Relaxed structures: MgAu5Al

In MgAu5Al, every Mg atom was replaced by Li, Cd or In. Each began in the structure of MgAu5Al, and the atoms and the lattice relaxed within its symmetry.

MgAu5Al (P4/mmm), relaxed in OFR2 (VASP):
{"group": "P4/mmm", "cell": {"a": 4.191, "c": 6.946}, "sites": [["Al", "1d", 0.5, 0.5, 0.5], ["Au", "1c", 0.5, 0.5, 0], ["Au", "4i", 0, 0.5, 0.2838], ["Mg", "1a", 0, 0, 0]]}

LiAu5Al (P4/mmm), relaxed in PBEsol (our DFT code):
{"group": "P4/mmm", "cell": {"a": 4.107, "c": 7.012}, "sites": [["Al", "1d", 0.5, 0.5, 0.5], ["Au", "1c", 0.5, 0.5, 0], ["Au", "4i", 0, 0.5, 0.2791], ["Li", "1a", 0, 0, 0]]}

LiAu5Al (P4/mmm), relaxed in r2SCAN+SOC (our DFT code):
{"group": "P4/mmm", "cell": {"a": 4.122, "c": 7.052}, "sites": [["Al", "1d", 0.5, 0.5, 0.5], ["Au", "1c", 0.5, 0.5, 0], ["Au", "4i", 0, 0.5, 0.28], ["Li", "1a", 0, 0, 0]]}

LiAu5Al (P4/mmm), relaxed in OFR2 (VASP):
{"group": "P4/mmm", "cell": {"a": 4.117, "c": 6.994}, "sites": [["Al", "1d", 0.5, 0.5, 0.5], ["Au", "1c", 0.5, 0.5, 0], ["Au", "4i", 0, 0.5, 0.2795], ["Li", "1a", 0, 0, 0]]}

CdAu5Al (P4/mmm), relaxed in PBEsol (our DFT code):
{"group": "P4/mmm", "cell": {"a": 4.219, "c": 6.977}, "sites": [["Al", "1d", 0.5, 0.5, 0.5], ["Au", "1c", 0.5, 0.5, 0], ["Au", "4i", 0, 0.5, 0.2881], ["Cd", "1a", 0, 0, 0]]}

CdAu5Al (P4/mmm), relaxed in r2SCAN+SOC (our DFT code):
{"group": "P4/mmm", "cell": {"a": 4.251, "c": 6.986}, "sites": [["Al", "1d", 0.5, 0.5, 0.5], ["Au", "1c", 0.5, 0.5, 0], ["Au", "4i", 0, 0.5, 0.2892], ["Cd", "1a", 0, 0, 0]]}

CdAu5Al (P4/mmm), relaxed in OFR2 (VASP):
{"group": "P4/mmm", "cell": {"a": 4.226, "c": 6.996}, "sites": [["Al", "1d", 0.5, 0.5, 0.5], ["Au", "1c", 0.5, 0.5, 0], ["Au", "4i", 0, 0.5, 0.2889], ["Cd", "1a", 0, 0, 0]]}

InAu5Al (P4/mmm), relaxed in PBEsol (our DFT code):
{"group": "P4/mmm", "cell": {"a": 4.262, "c": 6.926}, "sites": [["Al", "1d", 0.5, 0.5, 0.5], ["Au", "1c", 0.5, 0.5, 0], ["Au", "4i", 0, 0.5, 0.2894], ["In", "1a", 0, 0, 0]]}

InAu5Al (P4/mmm), relaxed in r2SCAN+SOC (our DFT code):
{"group": "P4/mmm", "cell": {"a": 4.291, "c": 6.929}, "sites": [["Al", "1d", 0.5, 0.5, 0.5], ["Au", "1c", 0.5, 0.5, 0], ["Au", "4i", 0, 0.5, 0.29], ["In", "1a", 0, 0, 0]]}

InAu5Al (P4/mmm), relaxed in OFR2 (VASP):
{"group": "P4/mmm", "cell": {"a": 4.268, "c": 6.932}, "sites": [["Al", "1d", 0.5, 0.5, 0.5], ["Au", "1c", 0.5, 0.5, 0], ["Au", "4i", 0, 0.5, 0.2898], ["In", "1a", 0, 0, 0]]}
